Relaxed structures from a DFT study of the aqueous cleavage of the Si-Si bond of Si(OH)3-SiH2OH (a cluster model of silicon) by OH⁻; 3 further explicit waters

They can include metastable forms and fragments. Learned potentials proposed many of the starting structures.

The reactants' complex (13 H, 8 O and 2 Si atoms, charge -1, singlet), relaxed in B3LYP-D4 in a continuum of water:
23
pbc="F F F"
O -1.541 2.032 0.669
Si 0.045 1.685 0.306
O 0.705 3.219 0.441
O 0.713 0.598 1.266
Si 0.196 1.008 -1.948
O -0.393 -0.531 -2.217
O -0.756 -1.53 1.621
O 0.61 -2.48 -0.603
O -3.033 -0.291 0.769
O 2.678 -0.89 0.332
H -2.143 1.249 0.687
H 1.67 3.274 0.366
H -0.167 -0.703 1.564
H -0.597 1.876 -2.865
H 1.612 1.094 -2.43
H -0.04 -1.26 -1.639
H -0.675 -1.865 2.527
H 0.056 -2.334 0.198
H 1.453 -2.026 -0.361
H -2.285 -0.85 1.099
H -3.221 -0.625 -0.122
H 1.968 -0.267 0.687
H 3.146 -0.381 -0.347

The products' complex (13 H, 8 O and 2 Si atoms, charge -1, singlet), relaxed in B3LYP-D4 in a continuum of water:
23
pbc="F F F"
O 1.255 -2.27 0.5
Si -0.227 -2.018 1.147
O -1.341 -1.682 0.004
O -0.573 -3.442 1.884
Si -1.47 1.114 -2.548
O -0.752 0.502 -1.239
O -0.208 -0.842 2.294
O -0.31 1.591 1.072
O 2.42 1.755 0.864
O 1.83 -0.185 -1.108
H 1.562 -1.551 -0.12
H -1.177 -0.831 -0.533
H 0.882 0.099 -1.25
H -2.104 2.444 -2.285
H -0.513 1.323 -3.678
H -0.289 0.088 1.96
H 1.448 1.793 1.035
H -0.947 2.283 1.302
H -1.359 -3.485 2.447
H -0.547 1.268 0.14
H 2.796 1.34 1.655
H 2.176 0.479 -0.472
H -2.554 0.227 -3.072

An intermediate (13 H, 8 O and 2 Si atoms, charge -1, singlet), relaxed in B3LYP-D4 in a continuum of water:
23
pbc="F F F"
O 2.931 -0.759 -0.136
Si 1.4 -0.825 0.592
O 1.257 -0.448 2.243
O 1.679 -2.547 0.994
Si -0.486 -1.572 -0.6
O -1.523 -0.45 -1.321
O 1.144 0.914 0.112
O -3.196 0.845 0.413
O -0.933 2.256 1.375
O 0.032 1.597 -2.205
H 3.419 -1.587 -0.016
H -0.205 1.78 0.909
H 1.112 -2.869 1.709
H -1.391 -2.356 0.29
H -0.052 -2.532 -1.665
H -1.056 0.304 -1.765
H 1.92 1.47 0.284
H -2.66 0.357 -0.26
H -3.809 1.391 -0.1
H 0.998 0.471 2.4
H -1.751 1.807 1.071
H 0.558 1.394 -1.379
H 0.612 1.361 -2.944

An intermediate (13 H, 8 O and 2 Si atoms, charge -1, singlet), relaxed in B3LYP-D4 in a continuum of water:
23
pbc="F F F"
O -0.201 -0.572 -2.048
Si 1.319 -0.679 -1.473
O 2.121 0.748 -1.487
O 2.066 -1.702 -2.515
Si -2.566 0.362 0.668
O -1.66 1.153 -0.648
O -0.833 -2.441 0.989
O 1.442 0.584 2.17
O 0.706 2.376 0.167
O 1.345 -1.24 0.07
H -0.801 0.08 -1.586
H 1.708 1.448 -0.914
H 2.965 -1.994 -2.308
H -2.788 1.566 1.588
H -3.968 0.4 0.054
H -2.134 1.841 -1.139
H -0.735 -2.688 1.923
H 0.682 0.359 2.728
H 0.933 1.875 0.984
H 1.447 -0.109 1.469
H -0.178 2.021 -0.091
H -1.428 -1.62 1.001
H 0.558 -1.769 0.396
